Relaxed crystal structures

ZrNbAlC (P-3m1), relaxed in r2SCAN:
{"group": "P-3m1", "cell": {"a": 3.216, "c": 14.225}, "sites": [["Zr", "2d", "1/3", "2/3", 0.0913], ["Nb", "2d", "1/3", "2/3", 0.416], ["Al", "2d", "1/3", "2/3", 0.7405], ["C", "1a", 0, 0, 0], ["C", "1b", 0, 0, 0.5]]}

TiTaGaC (R3m), relaxed in r2SCAN:
{"group": "R3m", "cell": {"a": 3.069, "c": 20.404}, "sites": [["C", "3a", 0, 0, 0], ["Ti", "3a", 0, 0, 0.7224], ["Ga", "3a", 0, 0, 0.496], ["Ta", "3a", 0, 0, 0.2713]]}

HfTaGaC (R3m), relaxed in r2SCAN:
{"group": "R3m", "cell": {"a": 3.167, "c": 20.818}, "sites": [["C", "3a", 0, 0, 0], ["Hf", "3a", 0, 0, 0.7291], ["Ga", "3a", 0, 0, 0.505], ["Ta", "3a", 0, 0, 0.2753]]}

HfTaInC (R3m), relaxed in r2SCAN:
{"group": "R3m", "cell": {"a": 3.197, "c": 22.259}, "sites": [["C", "3a", 0, 0, 0], ["Hf", "3a", 0, 0, 0.7244], ["In", "3a", 0, 0, 0.5049], ["Ta", "3a", 0, 0, 0.2797]]}

HfTaGaC (R3m), relaxed in PBEsol:
{"group": "R3m", "cell": {"a": 3.145, "c": 20.779}, "sites": [["C", "3a", 0, 0, 0], ["Hf", "3a", 0, 0, 0.729], ["Ga", "3a", 0, 0, 0.5049], ["Ta", "3a", 0, 0, 0.2755]]}

TiTaGaC (P63mc), relaxed in r2SCAN:
{"group": "P6_3mc", "cell": {"a": 3.054, "c": 13.742}, "sites": [["C", "2b", "1/3", "2/3", 0.5], ["Ti", "2a", 0, 0, 0.082], ["Ga", "2b", "1/3", "2/3", 0.2422], ["Ta", "2b", "1/3", "2/3", 0.9058]]}

HfNbGaC (R3m), relaxed in r2SCAN:
{"group": "R3m", "cell": {"a": 3.182, "c": 20.846}, "sites": [["C", "3a", 0, 0, 0], ["Hf", "3a", 0, 0, 0.7278], ["Ga", "3a", 0, 0, 0.5039], ["Nb", "3a", 0, 0, 0.2743]]}

HfNbGaC (R-3m), relaxed in r2SCAN:
{"group": "R-3m", "cell": {"a": 3.184, "c": 41.625}, "sites": [["Ga", "3a", 0, 0, 0], ["Ga", "3b", 0, 0, 0.5], ["Hf", "6c", 0, 0, 0.3875], ["C", "6c", 0, 0, 0.7516], ["Nb", "6c", 0, 0, 0.1144]]}

TiNbGaC (R-3m), relaxed in r2SCAN:
{"group": "R-3m", "cell": {"a": 3.078, "c": 40.961}, "sites": [["Ga", "3a", 0, 0, 0], ["Ga", "3b", 0, 0, 0.5], ["Ti", "6c", 0, 0, 0.3868], ["C", "6c", 0, 0, 0.7475], ["Nb", "6c", 0, 0, 0.1122]]}

HfNbGaC (P3m1), relaxed in r2SCAN:
{"group": "P3m1", "cell": {"a": 3.183, "c": 20.829}, "sites": [["Ga", "1a", 0, 0, 0], ["Hf", "1b", "1/3", "2/3", 0.1084], ["C", "1c", "2/3", "1/3", 0.1697], ["Nb", "1a", 0, 0, 0.2287], ["Ga", "1b", "1/3", "2/3", 0.3332], ["Nb", "1c", "2/3", "1/3", 0.438], ["C", "1a", 0, 0, 0.4969], ["Hf", "1b", "1/3", "2/3", 0.558], ["Ga", "1c", "2/3", "1/3", 0.6675], ["Nb", "1a", 0, 0, 0.7711], ["C", "1b", "1/3", "2/3", 0.8302], ["Hf", "1c", "2/3", "1/3", 0.8917]]}

HfNbGaC (P3m1), relaxed in PBEsol:
{"group": "P3m1", "cell": {"a": 3.157, "c": 20.768}, "sites": [["Ga", "1a", 0, 0, 0], ["Hf", "1b", "1/3", "2/3", 0.1088], ["C", "1c", "2/3", "1/3", 0.1702], ["Nb", "1a", 0, 0, 0.2288], ["Ga", "1b", "1/3", "2/3", 0.3332], ["Nb", "1c", "2/3", "1/3", 0.4377], ["C", "1a", 0, 0, 0.4963], ["Hf", "1b", "1/3", "2/3", 0.5577], ["Ga", "1c", "2/3", "1/3", 0.6672], ["Nb", "1a", 0, 0, 0.771], ["C", "1b", "1/3", "2/3", 0.8297], ["Hf", "1c", "2/3", "1/3", 0.8913]]}
